Relaxed structures from a DFT study of gaseous Sc(SiMe3)Cl2; name: dichloro(trimethylsilyl)scandium

They can include metastable forms and fragments. An ion may have rearranged or come apart. Learned potentials proposed many of the starting structures.

The neutral form of Sc(SiMe3)Cl2 (3 C, 2 Cl, 9 H, 1 Sc and 1 Si atoms, singlet), relaxed in ωB97X-D3(BJ):
16
pbc="F F F"
Sc 1.367 2.273 -0.076
C -1.854 0.262 -0.433
Si -0.045 0.009 0.042
C 0.703 -1.218 -1.186
C 0.015 -0.785 1.753
H -1.947 0.703 -1.438
H -2.391 -0.702 -0.434
H -2.372 0.931 0.274
H 1.755 -1.445 -0.947
H 0.144 -2.169 -1.161
H 0.665 -0.837 -2.22
H -0.522 -1.749 1.749
H -0.454 -0.145 2.517
H 1.053 -0.977 2.069
Cl 3.234 2.194 1.243
Cl 0.65 3.654 -1.752

The cation of Sc(SiMe3)Cl2 (3 C, 2 Cl, 9 H, 1 Sc and 1 Si atoms, charge +1, doublet), relaxed in ωB97X-D3(BJ):
16
pbc="F F F"
Sc -0.904 0.604 2.126
C 1.054 -1.72 -0.301
Si -0.02 -0.229 -0.279
C -1.039 0.213 -1.743
C 0.813 1.295 0.547
H 1.553 -1.88 0.665
H 1.822 -1.606 -1.087
H 0.459 -2.614 -0.542
H -1.695 -0.628 -2.019
H -1.664 1.098 -1.556
H -0.376 0.417 -2.603
H 1.59 1.598 -0.177
H 0.18 2.201 0.644
H 1.387 1.092 1.475
Cl -2.939 1.3 1.493
Cl -0.221 -1.139 3.358

The anion of Sc(SiMe3)Cl2 (3 C, 2 Cl, 9 H, 1 Sc and 1 Si atoms, charge -1, doublet), relaxed in ωB97X-D3(BJ):
16
pbc="F F F"
Sc 1.505 2.409 -0.145
C -1.802 0.158 -0.601
Si 0.012 0.05 -0.005
C 0.72 -1.403 -1.03
C -0.154 -0.707 1.745
H -1.855 0.478 -1.655
H -2.313 -0.818 -0.513
H -2.37 0.896 -0.009
H 1.75 -1.643 -0.716
H 0.104 -2.314 -0.913
H 0.754 -1.152 -2.104
H -0.728 -1.651 1.719
H -0.67 -0.014 2.432
H 0.837 -0.923 2.179
Cl 3.864 2.176 0.239
Cl 0.346 4.458 -0.622

The neutral form of Sc(SiMe3)Cl (3 C, 1 Cl, 9 H, 1 Sc and 1 Si atoms, doublet), relaxed in ωB97X-D3(BJ):
15
pbc="F F F"
Sc -2.547 -0.164 -1.502
C 0.061 -1.418 1.007
Si -0.122 -0.015 -0.251
C 0.045 1.6 0.723
C 1.396 -0.113 -1.382
H 1.012 -1.32 1.56
H 0.057 -2.407 0.52
H -0.758 -1.408 1.745
H 0.997 1.616 1.282
H -0.774 1.718 1.452
H 0.03 2.48 0.06
H 1.427 -1.06 -1.946
H 1.417 0.713 -2.113
H 2.323 -0.052 -0.785
Cl -4.563 -0.169 -0.369

The cation of Sc(SiMe3)Cl (3 C, 1 Cl, 9 H, 1 Sc and 1 Si atoms, charge +1, singlet), relaxed in ωB97X-D3(BJ):
15
pbc="F F F"
Sc 0.49 -1.905 1.52
C -1.326 -0.112 -1.251
Si -0.398 0.069 0.345
C 1.5 -0.571 -0.006
C -0.248 1.83 0.925
H -0.938 0.581 -2.016
H -1.279 -1.14 -1.639
H -2.387 0.135 -1.085
H 1.664 -1.549 -0.51
H 1.764 0.173 -0.772
H 2.268 -0.428 0.788
H 0.106 2.481 0.109
H 0.431 1.946 1.784
H -1.24 2.197 1.232
Cl -0.408 -3.708 0.576

The anion of Sc(SiMe3)Cl (3 C, 1 Cl, 9 H, 1 Sc and 1 Si atoms, charge -1, singlet), relaxed in ωB97X-D3(BJ):
15
pbc="F F F"
Sc -2.161 -0.686 -2.113
C 0.026 -1.467 1.149
Si -0.153 -0.167 -0.243
C -0.33 1.476 0.72
C 1.619 -0.06 -0.958
H 0.846 -1.202 1.842
H 0.24 -2.468 0.736
H -0.903 -1.55 1.739
H 0.499 1.613 1.439
H -1.279 1.505 1.283
H -0.333 2.339 0.033
H 1.902 -1 -1.463
H 1.699 0.748 -1.705
H 2.36 0.136 -0.162
Cl -4.032 0.781 -2.299
